Relaxed structures: P4/n SrBr2(110) on Imma MgB7(011)

1 cell of SrBr2(110) on 3 of MgB7(011), with [001] along [1-11]; the film is strained by +2.2% and −0.8% in the plane and −0.2% along its normal. The learned potential PET-MAD placed the film on the substrate, for up to three pairs of terminations. DFT then relaxed up to 6 Å on each side of the interface, with the rest of the substrate held and the rest of the film rigid, and the same atoms of each slab alone.

The interface (252 B, 60 Br, 36 Mg and 30 Sr atoms), relaxed in r2SCAN+rVV10:
378
Lattice="-2.9772 6.5951 0 -14.8862 -6.5951 0 0 0 57.6" pbc="T T F"
B -12.758 -4.416 6.531
B -11.058 -4.418 6.526
B -9.781 2.179 6.531
B -8.08 2.177 6.526
B -3.826 2.179 6.531
B -2.126 2.177 6.526
B -16.263 0.401 6.575
B -13.506 0.41 6.576
B -10.309 0.401 6.575
B -7.551 0.41 6.576
B -4.354 0.401 6.575
B -1.597 0.41 6.576
Mg -11.886 -2.177 6.674
Mg -5.931 -2.177 6.674
Mg -2.954 4.418 6.674
B -14.888 -0.608 6.816
B -8.934 -0.608 6.816
B -2.979 -0.608 6.816
B -14.885 -6.306 7.106
B -11.908 0.289 7.106
B -5.954 0.289 7.106
B -15.796 -3.606 7.502
B -13.976 -3.606 7.501
B -9.841 -3.606 7.502
B -14.885 1.001 7.451
B -8.931 1.001 7.451
B -2.976 1.001 7.451
B -10.999 2.99 7.501
B -6.864 2.989 7.502
B -5.044 2.99 7.501
B -14.884 -2.066 7.741
B -8.93 -2.066 7.741
B -5.953 4.529 7.741
B -14.887 -4.876 8.324
B -11.91 1.719 8.324
B -5.955 1.719 8.324
B -16.335 -2.499 8.784
B -13.434 -2.501 8.781
B -10.38 -2.499 8.784
B -7.48 -2.501 8.781
B -7.403 4.096 8.784
B -4.503 4.094 8.781
B -11.908 -1.728 8.917
B -5.954 -1.728 8.917
Mg -16.4 -0.088 8.874
Mg -13.374 -0.091 8.873
Mg -10.445 -0.088 8.874
Mg -7.42 -0.091 8.873
Mg -4.491 -0.088 8.874
Mg -1.465 -0.091 8.873
B -2.977 4.867 8.917
B -11.908 -5.122 9.216
B -13.42 -4.229 9.169
B -10.398 -4.228 9.171
B -8.931 1.473 9.216
B -2.977 1.473 9.216
B -10.442 2.366 9.169
B -7.421 2.367 9.171
B -4.488 2.366 9.169
B -1.466 2.367 9.171
B -14.885 -1.788 9.589
B -8.931 -1.788 9.589
B -5.953 4.807 9.589
B -14.886 -4.616 10.165
B -11.908 1.979 10.165
B -5.954 1.979 10.165
B -15.804 -3.074 10.437
B -13.966 -3.074 10.435
B -9.85 -3.074 10.437
B -8.012 -3.074 10.435
B -6.872 3.521 10.437
B -5.034 3.521 10.435
B -11.909 -1.039 10.518
B -5.955 -1.039 10.518
B -14.887 -0.208 10.477
B -8.932 -0.208 10.477
B -2.978 -0.208 10.477
B -2.977 5.556 10.518
B -14.886 -5.957 11.252
B -11.909 0.638 11.252
B -5.955 0.638 11.252
Mg -11.909 -4.718 11.427
B -16.392 -0.431 11.373
B -13.38 -0.431 11.373
B -10.438 -0.431 11.373
B -7.426 -0.431 11.373
B -4.483 -0.431 11.373
B -1.471 -0.431 11.373
Mg -8.932 1.877 11.427
Mg -2.977 1.877 11.427
B -12.836 -2.189 11.523
B -10.982 -2.189 11.523
B -6.881 -2.189 11.523
B -5.027 -2.189 11.523
B -3.904 4.406 11.523
B -2.05 4.406 11.523
B -13.959 -6.11 12.793
B -12.836 0.485 12.793
B -10.982 0.485 12.793
B -6.881 0.485 12.793
B -5.027 0.485 12.793
B -0.927 0.485 12.793
Mg -14.886 -3.581 12.89
Mg -8.932 -3.581 12.89
B -16.392 -1.274 12.944
B -13.38 -1.274 12.944
B -10.438 -1.274 12.944
B -7.426 -1.274 12.944
B -4.483 -1.274 12.944
Mg -5.955 3.014 12.89
B -4.448 5.321 12.944
B -11.909 -2.342 13.065
B -5.955 -2.342 13.065
B -2.977 4.253 13.065
B -14.886 -1.445 13.801
B -8.932 -1.445 13.801
B -11.909 -0.657 13.813
B -5.955 -0.657 13.813
B -5.955 5.15 13.801
B -2.977 5.938 13.813
B -12.836 -5.25 13.901
B -13.959 1.345 13.901
B -9.859 1.345 13.901
B -8.005 1.345 13.901
B -3.904 1.345 13.901
B -2.05 1.345 13.901
B -11.909 -3.718 14.134
B -8.932 2.877 14.134
B -2.977 2.877 14.134
B -14.886 0.075 14.755
B -8.932 0.075 14.755
B -2.977 0.075 14.755
B -13.38 -4.1 15.139
B -10.438 -4.1 15.139
B -10.403 2.495 15.139
B -7.461 2.495 15.139
B -4.448 2.495 15.139
B -1.506 2.495 15.139
B -14.886 -3.226 15.185
B -8.932 -3.226 15.185
B -5.955 3.369 15.185
Mg -16.375 -1.667 15.354
Mg -13.398 -1.667 15.354
Mg -10.42 -1.667 15.354
Mg -7.443 -1.667 15.354
Mg -4.466 -1.667 15.354
Mg -4.466 4.928 15.354
B -11.909 -0.108 15.522
B -5.955 -0.109 15.522
B -2.977 6.487 15.522
B -13.38 -5.83 15.568
B -13.415 0.765 15.568
B -10.403 0.765 15.568
B -7.461 0.765 15.568
B -4.448 0.765 15.568
B -1.506 0.765 15.568
B -11.909 -3.41 15.952
B -8.932 3.185 15.952
B -2.977 3.185 15.952
B -14.886 0.383 16.573
B -8.932 0.383 16.573
B -2.977 0.383 16.573
B -12.836 -4.68 16.806
B -10.982 -4.68 16.806
B -9.859 1.915 16.806
B -8.005 1.915 16.806
B -3.904 1.915 16.806
B -2.05 1.915 16.806
B -14.886 -2.678 16.894
B -8.932 -2.678 16.894
B -11.909 -1.889 16.906
B -5.955 -1.889 16.906
B -5.955 3.917 16.894
B -2.977 4.706 16.906
B -14.886 -0.992 17.642
B -8.932 -0.993 17.642
B -2.977 -0.993 17.642
Mg -14.886 -6.348 17.817
B -16.357 -2.061 17.764
B -13.415 -2.061 17.764
B -10.403 -2.061 17.764
B -7.461 -2.061 17.764
Mg -11.909 0.247 17.817
Mg -5.955 0.247 17.817
B -7.426 4.534 17.764
B -4.483 4.534 17.764
B -15.813 -3.82 17.914
B -13.959 -3.82 17.914
B -9.859 -3.82 17.914
B -10.982 2.775 17.914
B -6.881 2.775 17.914
B -5.027 2.775 17.914
B -15.813 -1.145 19.184
B -13.959 -1.145 19.184
B -9.859 -1.145 19.184
B -8.005 -1.145 19.184
B -3.904 -1.145 19.184
B -5.027 5.45 19.184
Mg -11.909 -5.212 19.28
B -16.357 -2.904 19.334
B -13.415 -2.904 19.334
B -10.403 -2.904 19.334
B -7.461 -2.904 19.334
Mg -8.932 1.384 19.28
Mg -2.977 1.383 19.28
B -7.426 3.691 19.334
B -4.483 3.691 19.334
B -14.886 -3.972 19.456
B -11.909 2.623 19.456
B -5.955 2.623 19.456
B -11.905 -2.956 20.162
B -14.883 -2.301 20.196
B -8.927 -2.301 20.197
B -8.939 3.504 20.199
B -2.972 3.535 20.188
B -5.962 4.302 20.201
B -16.929 -0.276 20.293
B -12.842 -0.264 20.3
B -10.991 -0.258 20.283
B -6.876 -0.272 20.264
B -5.032 -0.273 20.267
B -0.92 -0.274 20.282
B -14.877 -5.331 20.533
B -11.911 1.281 20.533
B -5.957 1.263 20.515
B -5.959 -1.546 21.106
B -2.978 5.037 21.131
B -11.898 -1.524 21.161
B -10.426 0.908 21.5
B -7.439 0.884 21.5
B -4.502 0.863 21.528
B -1.465 0.857 21.536
B -8.938 1.77 21.482
B -13.444 -5.757 21.586
B -13.338 0.863 21.594
B -2.983 1.685 21.635
Mg -4.493 3.285 21.724
Mg -16.37 -3.298 21.762
Mg -13.403 -3.317 21.751
Mg -10.396 -3.303 21.753
Mg -7.449 3.324 21.782
B -11.902 -5.017 21.855
Mg -7.402 -3.216 21.867
B -8.937 -1.668 21.853
B -14.88 -1.646 21.866
B -16.432 -0.883 21.949
B -10.432 -0.826 21.937
B -7.417 -0.836 21.92
B -4.504 -0.848 21.915
B -5.952 4.899 21.894
B -4.44 5.713 21.938
B -13.326 -0.856 21.96
B -14.907 -5.064 22.377
B -5.981 1.549 22.354
B -11.843 1.571 22.392
B -5.966 -1.265 22.942
B -11.873 -1.208 22.985
B -2.999 5.323 22.956
B -17.014 0.251 23.186
B -12.72 0.305 23.184
B -10.923 0.308 23.208
B -6.897 0.28 23.19
B -5.092 0.292 23.164
B -0.92 0.25 23.178
B -8.908 2.237 23.211
B -2.986 2.299 23.404
B -5.935 3.033 23.394
B -14.896 -3.607 23.482
B -8.932 -3.503 23.523
B -11.916 -4.168 23.577
B -15.676 0.956 23.9
B -14.061 1.008 23.894
B -8.881 3.86 23.897
B -2.26 0.876 23.978
B -2.986 3.95 24.025
B -13.336 -3.436 24.127
B -10.482 -3.417 24.134
B -11.926 -2.529 24.102
Mg -8.921 -1.078 24.093
B -7.538 2.82 24.14
B -4.409 3.034 24.083
B -1.577 3.135 24.096
Mg -3.66 -1.478 24.196
B -3.917 0.994 24.232
B -8.042 1.12 24.232
B -10.287 2.787 24.196
Mg -14.595 -1.337 24.269
B -9.768 1.128 24.267
Br -4.632 1.518 26.172
Br -5.992 4.831 26.671
Sr -8.404 2.369 26.796
Sr -3.012 4.318 26.752
Br -15.12 -0.824 26.869
Br -6.41 -1.565 27.803
Br -9.86 -0.1 27.879
Br -1.514 2.034 28.024
Sr -3.844 0.032 28.938
Sr -12.666 -0.088 28.952
Br -6.464 1.733 29.412
Br -9.425 -3.725 29.528
Br -13.152 -3.021 29.464
Br -4.035 4.853 29.623
Sr -7.988 -1.062 30.343
Sr -16.043 -2.677 30.475
Br -14.783 0.07 31.213
Br -4.959 -1.603 31.361
Br -10.853 -0.44 31.462
Br -2.827 1.504 31.463
Sr -11.36 -3.496 31.959
Sr -5.45 3.136 32.018
Br -14.571 -3.743 32.867
Br -8.05 -3.03 32.941
Br -7.71 0.885 32.873
Br -2.849 5.205 32.941
Sr -10.459 0.838 34.405
Sr -1.524 0.849 34.407
Br -12.031 -1.832 34.53
Br -13.504 1.475 34.53
Br -4.574 1.479 34.535
Br -6.074 4.769 34.535
Sr -15.082 -1.2 34.656
Sr -6.144 -1.193 34.658
Br -13.756 -5.554 36.12
Br -8.554 2.677 36.124
Br -8.895 -1.241 36.19
Br -2.034 3.389 36.198
Sr -11.163 -3.423 37.068
Sr -5.214 3.168 37.069
Br -13.821 -1.83 37.647
Br -2.01 -0.362 37.673
Br -5.797 0.136 37.653
Br -11.692 1.287 37.675
Sr -15.309 -4.425 38.626
Sr -8.736 0.771 38.623
Br -12.355 -4.941 39.575
Br -10.229 -1.82 39.602
Br -3.365 2.811 39.596
Br -7.149 3.306 39.574
Sr -12.885 -0.228 40.181
Sr -3.947 -0.222 40.179
Br -15.153 -2.412 41.057
Br -7.128 -0.446 41.051
Br -0.607 0.267 41.125
Br -10.292 1.907 41.125
Sr -8.967 -2.449 42.591
Sr -3.016 4.135 42.589
Br -12.017 -1.819 42.72
Br -13.517 1.471 42.719
Br -4.588 1.466 42.714
Br -6.061 4.772 42.714
Sr -13.587 -4.49 42.843
Sr -7.639 2.097 42.84
Br -6.313 -2.256 44.305
Br -15.997 -0.62 44.308
Br -9.477 0.091 44.382
Br -1.451 2.056 44.374
Sr -12.657 -0.129 45.253
Sr -3.72 -0.125 45.252
Br -9.388 -3.659 45.84
Br -13.268 -3.172 45.829
Br -6.344 1.456 45.872
Br -4.241 4.613 45.939
Sr -16.113 -2.455 46.903
Sr -7.999 -1.048 46.866
Br -4.921 -1.749 47.7
Br -14.575 0.099 47.715
Br -2.777 1.475 47.684
Br -10.921 -0.591 47.773
Sr -11.367 -3.533 48.22
Sr -5.382 3.032 48.528
Br -7.637 1.033 49.291
Br -14.358 -3.902 49.411
Br -2.879 4.834 49.445
Br -8.343 -2.803 49.522
Sr -1.555 0.587 50.227
Sr -5.936 -1.107 50.433
Br -4.322 1.445 51.117
Br -6.133 4.614 51.136

The strained slab of P4/n SrBr2(110) alone (60 Br and 30 Sr atoms), relaxed in r2SCAN+rVV10:
90
Lattice="-2.9772 6.5951 0 -14.8862 -6.5951 0 0 0 38.4" pbc="T T F"
Br -4.775 1.445 6.724
Br -5.946 4.872 6.706
Sr -3.17 3.997 7.384
Sr -7.531 2.3 7.642
Br -15.647 -0.909 8.286
Br -6.225 -1.941 8.377
Br -9.628 0.196 8.409
Br -1.468 1.843 8.524
Sr -3.721 -0.143 9.307
Sr -12.612 -0.187 9.588
Br -13.059 -3.139 10.019
Br -9.409 -3.819 10.097
Br -4.167 4.635 10.132
Br -6.3 1.422 10.185
Sr -15.974 -2.689 10.926
Sr -7.856 -1.263 10.926
Br -4.849 -1.758 11.893
Br -10.722 -0.56 11.983
Br -14.601 -0.076 11.968
Br -2.742 1.412 11.957
Sr -11.342 -3.602 12.541
Sr -5.329 3.045 12.636
Br -14.509 -3.831 13.424
Br -7.648 0.797 13.431
Br -7.988 -3.118 13.498
Br -2.787 5.117 13.499
Sr -10.397 0.75 14.962
Sr -1.462 0.76 14.965
Br -11.969 -1.92 15.088
Br -13.442 1.387 15.088
Br -4.512 1.391 15.093
Br -6.012 4.681 15.092
Sr -15.02 -1.288 15.213
Sr -6.082 -1.281 15.216
Br -13.694 -5.642 16.678
Br -8.832 -1.329 16.748
Br -8.492 2.589 16.681
Br -1.972 3.301 16.756
Sr -11.101 -3.511 17.626
Sr -5.152 3.08 17.627
Br -13.759 -1.918 18.205
Br -1.948 -0.45 18.23
Br -5.735 0.048 18.21
Br -11.63 1.199 18.232
Sr -15.247 -4.513 19.183
Sr -8.674 0.683 19.18
Br -12.293 -5.029 20.132
Br -7.087 3.218 20.132
Br -10.167 -1.908 20.159
Br -3.303 2.723 20.154
Sr -12.823 -0.316 20.739
Sr -3.885 -0.31 20.736
Br -15.091 -2.5 21.615
Br -7.066 -0.534 21.608
Br -0.545 0.179 21.682
Br -10.23 1.819 21.683
Sr -8.905 -2.537 23.149
Sr -2.954 4.047 23.146
Br -11.955 -1.907 23.277
Br -13.455 1.383 23.277
Br -4.526 1.378 23.272
Br -5.999 4.684 23.272
Sr -13.525 -4.578 23.4
Sr -7.577 2.009 23.398
Br -6.251 -2.344 24.862
Br -15.935 -0.708 24.866
Br -9.415 0.003 24.94
Br -1.389 1.968 24.932
Sr -12.595 -0.217 25.811
Sr -3.658 -0.213 25.81
Br -9.326 -3.747 26.398
Br -13.206 -3.26 26.387
Br -6.282 1.368 26.43
Br -4.179 4.525 26.496
Sr -7.937 -1.136 27.423
Sr -16.051 -2.543 27.461
Br -2.715 1.387 28.241
Br -4.859 -1.837 28.257
Br -10.859 -0.678 28.331
Br -14.513 0.01 28.273
Sr -11.305 -3.621 28.778
Sr -5.32 2.944 29.086
Br -7.575 0.945 29.848
Br -14.296 -3.989 29.968
Br -2.817 4.746 30.003
Br -8.281 -2.891 30.08
Sr -1.493 0.499 30.785
Sr -5.874 -1.195 30.991
Br -4.26 1.357 31.674
Br -6.071 4.526 31.694
